Relaxed structures from a DFT study of CHNH adsorbed on Si-terminated tetragonal MoSi2(112)

They can include metastable forms and reference structures, such as a clean host or a free molecule. Learned potentials proposed many of the starting structures, and made any amorphous part.

A slab (CH2Mo24NSi60), relaxed in rev-vdW-DF2 with the first 48 atoms held:
88
Lattice="12.8556 0 0 -3.222 9.6417 0 0 0 25" pbc="T T F"
Si 3.178 3.18 6
Si 9.606 3.18 6
Si -0.039 6.394 6
Si 6.389 6.394 6
Si 3.172 9.608 6
Si 9.6 9.608 6
Si 5.609 2.397 6.673
Si 12.036 2.397 6.673
Si 2.392 5.611 6.673
Si 8.82 5.611 6.673
Si -0.825 8.825 6.673
Si 5.603 8.825 6.673
Mo 1.581 1.583 7.321
Mo 8.009 1.583 7.321
Mo 4.793 4.797 7.321
Mo 11.22 4.797 7.321
Mo 1.576 8.011 7.321
Mo 8.004 8.011 7.321
Si 3.982 0.769 7.968
Si 10.41 0.769 7.968
Si 0.765 3.983 7.968
Si 7.193 3.983 7.968
Si 3.977 7.197 7.968
Si 10.404 7.197 7.968
Si 3.196 3.199 8.641
Si 9.624 3.199 8.641
Si -0.02 6.413 8.641
Si 6.407 6.413 8.641
Si 3.191 9.627 8.641
Si 9.619 9.627 8.641
Mo 5.597 2.385 9.289
Mo 12.024 2.385 9.289
Mo 2.38 5.599 9.289
Mo 8.808 5.599 9.289
Mo -0.836 8.813 9.289
Mo 5.591 8.813 9.289
Si 1.57 1.571 9.937
Si 7.997 1.571 9.937
Si 4.781 4.785 9.937
Si 11.209 4.785 9.937
Si 1.564 7.999 9.937
Si 7.992 7.999 9.937
Si 4 0.787 10.609
Si 10.428 0.787 10.609
Si 0.784 4.001 10.609
Si 7.212 4.001 10.609
Si 3.995 7.215 10.609
Si 10.423 7.215 10.609
Mo 3.184 3.194 11.25
Mo 9.614 3.191 11.268
Mo -0.028 6.408 11.272
Mo 6.4 6.408 11.283
Mo 3.191 9.605 11.293
Mo 9.613 9.613 11.254
Si 12.041 2.401 11.842
Si 2.401 5.605 11.833
Si 5.625 2.394 11.86
Si 8.817 5.604 11.856
Si -0.822 8.822 11.858
Si 5.58 8.844 11.922
Si 8.05 8.002 12.623
Si 1.562 1.581 12.716
Si 4.773 4.805 12.693
Si 11.222 4.793 12.716
Si 1.563 8.027 12.714
Si 8.016 1.568 12.778
Mo 3.992 0.819 13.15
Mo 10.477 0.805 13.161
Mo 0.8 4.014 13.17
Mo 7.231 4.025 13.167
Mo -2.414 7.241 13.181
Mo 4.021 7.227 13.215
Si 3.143 3.215 13.838
Si 6.296 0.13 13.881
Si 9.624 3.163 13.861
Si 6.397 6.33 13.875
Si -0.069 6.444 13.871
Si 9.584 9.617 13.854
Si -0.782 2.456 14.321
Si 8.982 5.546 14.342
Si 2.28 5.787 14.281
Si 5.46 2.662 14.36
Si 6.133 8.606 14.432
Si -0.912 9.049 14.357
C 3.771 8.494 15.139
H 2.957 8.237 15.838
N 5.022 8.73 15.768
H 5.063 9.351 16.579

A slab (CH2Mo24NSi60), relaxed in rev-vdW-DF2 with the first 48 atoms held:
88
Lattice="12.8556 0 0 -3.222 9.6417 0 0 0 25" pbc="T T F"
Si 3.178 3.18 6
Si 9.606 3.18 6
Si -0.039 6.394 6
Si 6.389 6.394 6
Si 3.172 9.608 6
Si 9.6 9.608 6
Si 5.609 2.397 6.673
Si 12.036 2.397 6.673
Si 2.392 5.611 6.673
Si 8.82 5.611 6.673
Si -0.825 8.825 6.673
Si 5.603 8.825 6.673
Mo 1.581 1.583 7.321
Mo 8.009 1.583 7.321
Mo 4.793 4.797 7.321
Mo 11.22 4.797 7.321
Mo 1.576 8.011 7.321
Mo 8.004 8.011 7.321
Si 3.982 0.769 7.968
Si 10.41 0.769 7.968
Si 0.765 3.983 7.968
Si 7.193 3.983 7.968
Si 3.977 7.197 7.968
Si 10.404 7.197 7.968
Si 3.196 3.199 8.641
Si 9.624 3.199 8.641
Si -0.02 6.413 8.641
Si 6.407 6.413 8.641
Si 3.191 9.627 8.641
Si 9.619 9.627 8.641
Mo 5.597 2.385 9.289
Mo 12.024 2.385 9.289
Mo 2.38 5.599 9.289
Mo 8.808 5.599 9.289
Mo -0.836 8.813 9.289
Mo 5.591 8.813 9.289
Si 1.57 1.571 9.937
Si 7.997 1.571 9.937
Si 4.781 4.785 9.937
Si 11.209 4.785 9.937
Si 1.564 7.999 9.937
Si 7.992 7.999 9.937
Si 4 0.787 10.609
Si 10.428 0.787 10.609
Si 0.784 4.001 10.609
Si 7.212 4.001 10.609
Si 3.995 7.215 10.609
Si 10.423 7.215 10.609
Mo 3.191 3.194 11.262
Mo 9.617 3.191 11.252
Mo -0.031 6.398 11.253
Mo 6.399 6.405 11.278
Mo 3.191 9.626 11.324
Mo 9.61 9.611 11.251
Si -0.799 2.406 11.843
Si 2.396 5.604 11.849
Si 8.837 5.61 11.842
Si -0.847 8.843 11.849
Si 5.588 2.413 11.871
Si 5.611 8.819 11.87
Si 8.075 1.606 12.585
Si 1.531 7.945 12.591
Si 4.811 4.778 12.739
Si 1.569 1.573 12.771
Si 11.218 4.793 12.763
Si 8.005 8.009 12.755
Mo 10.471 0.799 13.139
Mo 4.017 0.803 13.168
Mo 0.808 4.022 13.168
Mo 7.239 4.007 13.17
Mo -2.416 7.232 13.167
Mo 4.019 7.25 13.184
Si 3.227 3.123 13.87
Si 9.614 3.187 13.854
Si -0.001 6.355 13.872
Si 6.377 6.411 13.894
Si 9.632 9.609 13.851
Si 2.846 9.281 14.034
Si -0.798 2.456 14.31
Si 2.669 5.47 14.314
Si 8.793 5.721 14.299
Si -0.617 8.717 14.316
Si 6.022 2.174 14.369
Si 5.622 9.019 14.434
C 6.712 0.653 15.498
N 8.074 0.309 15.732
H 6.017 0.582 16.357
H 8.631 0.895 16.357

A slab (CH2Mo24NSi60), relaxed in rev-vdW-DF2 with the first 48 atoms held:
88
Lattice="12.8556 0 0 -3.222 9.6417 0 0 0 25" pbc="T T F"
Si 3.178 3.18 6
Si 9.606 3.18 6
Si -0.039 6.394 6
Si 6.389 6.394 6
Si 3.172 9.608 6
Si 9.6 9.608 6
Si 5.609 2.397 6.673
Si 12.036 2.397 6.673
Si 2.392 5.611 6.673
Si 8.82 5.611 6.673
Si -0.825 8.825 6.673
Si 5.603 8.825 6.673
Mo 1.581 1.583 7.321
Mo 8.009 1.583 7.321
Mo 4.793 4.797 7.321
Mo 11.22 4.797 7.321
Mo 1.576 8.011 7.321
Mo 8.004 8.011 7.321
Si 3.982 0.769 7.968
Si 10.41 0.769 7.968
Si 0.765 3.983 7.968
Si 7.193 3.983 7.968
Si 3.977 7.197 7.968
Si 10.404 7.197 7.968
Si 3.196 3.199 8.641
Si 9.624 3.199 8.641
Si -0.02 6.413 8.641
Si 6.407 6.413 8.641
Si 3.191 9.627 8.641
Si 9.619 9.627 8.641
Mo 5.597 2.385 9.289
Mo 12.024 2.385 9.289
Mo 2.38 5.599 9.289
Mo 8.808 5.599 9.289
Mo -0.836 8.813 9.289
Mo 5.591 8.813 9.289
Si 1.57 1.571 9.937
Si 7.997 1.571 9.937
Si 4.781 4.785 9.937
Si 11.209 4.785 9.937
Si 1.564 7.999 9.937
Si 7.992 7.999 9.937
Si 4 0.787 10.609
Si 10.428 0.787 10.609
Si 0.784 4.001 10.609
Si 7.212 4.001 10.609
Si 3.995 7.215 10.609
Si 10.423 7.215 10.609
Mo 3.189 3.193 11.257
Mo 9.61 3.185 11.263
Mo -0.02 6.404 11.299
Mo 6.389 6.404 11.26
Mo 3.182 9.612 11.262
Mo 9.627 9.637 11.327
Si 5.61 2.398 11.847
Si 12.046 2.381 11.866
Si 2.387 5.607 11.857
Si 8.816 5.597 11.851
Si -0.844 8.847 11.886
Si 5.601 8.822 11.857
Si 1.616 1.622 12.59
Si 8.005 1.571 12.718
Si 4.792 4.784 12.716
Si 11.183 4.794 12.692
Si 1.601 8.002 12.682
Si 7.962 7.985 12.661
Mo 10.43 7.224 13.15
Mo 4.033 0.806 13.161
Mo 10.466 0.8 13.187
Mo 0.811 4.006 13.183
Mo 7.222 4.022 13.179
Mo 4.011 7.238 13.178
Si 3.185 3.123 13.853
Si 9.533 3.232 13.86
Si -0.04 6.293 13.895
Si 6.36 6.43 13.866
Si 3.172 9.616 13.86
Si 9.466 9.44 13.997
Si 5.688 2.416 14.333
Si 11.826 2.717 14.312
Si 2.628 5.499 14.339
Si 8.711 5.872 14.338
Si -0.496 8.559 14.336
Si 5.573 8.981 14.358
N 0.791 0.425 15.449
C -1.196 9.624 15.691
H 0.459 1.254 15.961
H 2.572 0.407 16.541

A slab (CH2Mo24NSi60), relaxed in rev-vdW-DF2 with the first 48 atoms held:
88
Lattice="12.8556 0 0 -3.222 9.6417 0 0 0 25" pbc="T T F"
Si 3.178 3.18 6
Si 9.606 3.18 6
Si -0.039 6.394 6
Si 6.389 6.394 6
Si 3.172 9.608 6
Si 9.6 9.608 6
Si 5.609 2.397 6.673
Si 12.036 2.397 6.673
Si 2.392 5.611 6.673
Si 8.82 5.611 6.673
Si -0.825 8.825 6.673
Si 5.603 8.825 6.673
Mo 1.581 1.583 7.321
Mo 8.009 1.583 7.321
Mo 4.793 4.797 7.321
Mo 11.22 4.797 7.321
Mo 1.576 8.011 7.321
Mo 8.004 8.011 7.321
Si 3.982 0.769 7.968
Si 10.41 0.769 7.968
Si 0.765 3.983 7.968
Si 7.193 3.983 7.968
Si 3.977 7.197 7.968
Si 10.404 7.197 7.968
Si 3.196 3.199 8.641
Si 9.624 3.199 8.641
Si -0.02 6.413 8.641
Si 6.407 6.413 8.641
Si 3.191 9.627 8.641
Si 9.619 9.627 8.641
Mo 5.597 2.385 9.289
Mo 12.024 2.385 9.289
Mo 2.38 5.599 9.289
Mo 8.808 5.599 9.289
Mo -0.836 8.813 9.289
Mo 5.591 8.813 9.289
Si 1.57 1.571 9.937
Si 7.997 1.571 9.937
Si 4.781 4.785 9.937
Si 11.209 4.785 9.937
Si 1.564 7.999 9.937
Si 7.992 7.999 9.937
Si 4 0.787 10.609
Si 10.428 0.787 10.609
Si 0.784 4.001 10.609
Si 7.212 4.001 10.609
Si 3.995 7.215 10.609
Si 10.423 7.215 10.609
Mo 3.182 3.192 11.258
Mo 9.611 3.187 11.258
Mo -0.021 6.409 11.308
Mo 6.395 6.405 11.258
Mo 3.184 9.616 11.259
Mo 9.613 9.631 11.287
Si 5.617 2.403 11.842
Si 2.395 5.616 11.845
Si 8.812 5.606 11.847
Si 12.033 2.398 11.854
Si -0.81 8.811 11.853
Si 5.61 8.824 11.851
Si 1.576 1.612 12.694
Si 8.004 1.583 12.732
Si 4.787 4.79 12.734
Si 11.182 4.789 12.688
Si 1.57 8.031 12.706
Si 7.992 8.011 12.738
Mo -2.418 7.232 13.137
Mo 4.008 0.816 13.159
Mo 10.449 0.809 13.178
Mo 0.803 4.029 13.181
Mo 7.23 4.023 13.176
Mo 4.021 7.236 13.157
Si 3.146 9.621 13.849
Si 3.189 3.195 13.855
Si 9.588 3.229 13.859
Si 6.379 6.428 13.853
Si 9.573 9.632 13.885
Si -0.165 6.269 14.024
Si 5.62 2.47 14.317
Si 11.966 2.57 14.339
Si 2.455 5.647 14.297
Si 8.792 5.786 14.331
Si 5.56 8.959 14.339
Si -0.96 9.062 14.368
C 0.119 7.033 15.71
N -0.38 8.251 15.926
H 0.709 6.559 16.506
H -0.146 8.738 16.794

A slab (CH2Mo24NSi60), relaxed in rev-vdW-DF2 with the first 48 atoms held:
88
Lattice="12.8556 0 0 -3.222 9.6417 0 0 0 25" pbc="T T F"
Si 3.178 3.18 6
Si 9.606 3.18 6
Si -0.039 6.394 6
Si 6.389 6.394 6
Si 3.172 9.608 6
Si 9.6 9.608 6
Si 5.609 2.397 6.673
Si 12.036 2.397 6.673
Si 2.392 5.611 6.673
Si 8.82 5.611 6.673
Si -0.825 8.825 6.673
Si 5.603 8.825 6.673
Mo 1.581 1.583 7.321
Mo 8.009 1.583 7.321
Mo 4.793 4.797 7.321
Mo 11.22 4.797 7.321
Mo 1.576 8.011 7.321
Mo 8.004 8.011 7.321
Si 3.982 0.769 7.968
Si 10.41 0.769 7.968
Si 0.765 3.983 7.968
Si 7.193 3.983 7.968
Si 3.977 7.197 7.968
Si 10.404 7.197 7.968
Si 3.196 3.199 8.641
Si 9.624 3.199 8.641
Si -0.02 6.413 8.641
Si 6.407 6.413 8.641
Si 3.191 9.627 8.641
Si 9.619 9.627 8.641
Mo 5.597 2.385 9.289
Mo 12.024 2.385 9.289
Mo 2.38 5.599 9.289
Mo 8.808 5.599 9.289
Mo -0.836 8.813 9.289
Mo 5.591 8.813 9.289
Si 1.57 1.571 9.937
Si 7.997 1.571 9.937
Si 4.781 4.785 9.937
Si 11.209 4.785 9.937
Si 1.564 7.999 9.937
Si 7.992 7.999 9.937
Si 4 0.787 10.609
Si 10.428 0.787 10.609
Si 0.784 4.001 10.609
Si 7.212 4.001 10.609
Si 3.995 7.215 10.609
Si 10.423 7.215 10.609
Mo 3.187 3.187 11.264
Mo 9.616 3.2 11.27
Mo -0.04 6.406 11.295
Mo 6.401 6.401 11.263
Mo 3.18 9.612 11.261
Mo 9.617 9.6 11.277
Si 5.608 2.403 11.842
Si 8.813 5.635 11.825
Si 12.043 2.399 11.865
Si 2.391 5.61 11.863
Si -0.844 8.839 11.856
Si 5.616 8.824 11.857
Si 1.604 1.569 12.729
Si 8.012 1.557 12.714
Si 4.802 4.78 12.723
Si 11.222 4.774 12.732
Si 1.627 8.003 12.672
Si 8.004 7.983 12.779
Mo 4.054 0.831 13.162
Mo 10.454 0.81 13.17
Mo 0.813 4.016 13.177
Mo 7.215 4.01 13.158
Mo 4.027 7.24 13.175
Mo -2.407 7.235 13.287
Si 3.221 3.136 13.862
Si 9.636 3.104 13.853
Si 0.02 6.315 13.891
Si 6.439 6.365 13.86
Si -3.196 9.598 13.857
Si 3.232 9.586 13.861
Si 5.839 2.304 14.322
Si 9.011 5.356 14.302
Si 2.694 5.468 14.347
Si -0.369 8.663 14.291
Si -0.569 2.277 14.366
Si 5.788 8.766 14.355
C 10.273 7.003 15.433
N 9.478 6.036 15.892
H -2.081 7.602 16.216
H 9.34 5.829 16.886
